Relaxed surfaces of ZnMo3O7 (R3)

Miller indices refer to the conventional cell with roughly a = 7.5 Å, c = 7.2 Å. A slab's termination, or an adsorbate's site, needn't be the most stable one. Unless it was free, the lattice is the bulk crystal's, which may come from another functional.

A (3-2-12) slab (15 Mo, 35 O and 5 Zn atoms), relaxed in r2SCAN with the first 21 atoms held:
55
Lattice="6.6388 0 0 0.9881 9.0296 0 0 0 23.9075" pbc="T T F"
O 2.886 5.08 10.051
O 1.564 2.412 10.24
Mo 4.818 5.787 10.17
Mo 5.905 8.088 10.184
O 6.802 6.256 10.349
O 4.016 7.636 10.295
O 1.269 8.853 10.307
Mo 2.156 0.566 10.404
O 5.385 3.926 10.419
Zn 1.631 5.556 11.422
O 6.205 8.247 12.117
Mo 1.499 8.954 12.236
Mo 1.598 2.226 12.25
O 0.757 4.106 12.326
O 4.884 5.579 12.306
O 2.494 0.394 12.415
O 6.347 1.774 12.361
O 3.6 2.991 12.373
Mo 5.475 3.733 12.47
O 2.065 7.093 12.485
Zn 4.95 8.723 13.488
O 1.676 6.691 7.791
O 6.395 1.9 7.978
O 3.405 3.16 7.956
Zn 1.359 8.934 7.959
O 0.533 4.471 8.153
Mo 2.537 4.882 8.231
O 4.591 5.692 8.188
O 6.192 8.237 8.215
O 2.059 0.717 8.321
Mo 1.488 2.689 8.345
Mo 6.442 6.267 8.379
Zn 4.91 2.438 9.112
O 4.084 0.961 10.15
O 1.858 2.401 14.213
Mo 3.779 3.197 14.322
O 3.012 4.988 14.434
Mo 4.935 5.431 14.353
O 6.886 6.251 14.369
O 4.138 7.307 14.41
O 1.53 8.853 14.378
O 4.423 1.188 14.543
O 5.795 3.561 14.507
Mo 2.209 6.914 14.57
Zn 0.597 2.879 15.642
O 5.276 5.638 16.174
Mo 1.836 8.613 16.24
O 3.878 2.685 16.285
Mo 7.181 6.133 16.256
Mo 4.433 0.957 16.382
O 6.332 1.367 16.573
O 2.487 6.783 16.609
O 2.728 0.194 16.678
O 1.05 4.482 16.658
O 6.777 8.001 16.959

A (10-11) slab (9 Mo, 21 O and 3 Zn atoms), relaxed in r2SCAN with the first 11 atoms held:
33
Lattice="5.0316 0 0 -0.6519 4.9892 0 0 0 28.704" pbc="T T F"
O 1.541 2.516 12.224
O 4.117 3.598 13.045
Mo 3.026 2 13.37
O 2.296 0.146 13.694
Mo 0.855 3.163 14.009
O -0.153 1.534 14.349
O 2.532 2.884 15.148
Mo 1.591 1.07 15.254
O 0.159 4.172 15.541
Zn 3.5 3.987 16.429
O 3.034 0.557 16.48
O 2.241 3.271 7.314
O -0.214 4.197 7.974
Mo 3.685 2.844 8.422
O 2.977 0.916 8.765
Mo 1.53 3.891 9.01
O 0.522 2.276 9.442
O 3.215 3.616 10.195
Mo 2.229 1.799 10.295
O 0.789 4.94 10.563
Zn 4.165 4.744 11.478
O 3.67 1.289 11.59
O 0.881 1.748 17.156
O 3.476 2.869 18.01
Mo 2.408 1.269 18.295
O 1.018 4.343 18.639
Mo 0.236 2.379 18.912
O 4.232 0.753 19.35
O 1.89 2.141 20.109
Mo 1.014 0.288 20.165
O 4.564 3.402 20.511
Zn 2.771 3.661 20.89
O 1.555 4.913 21.519
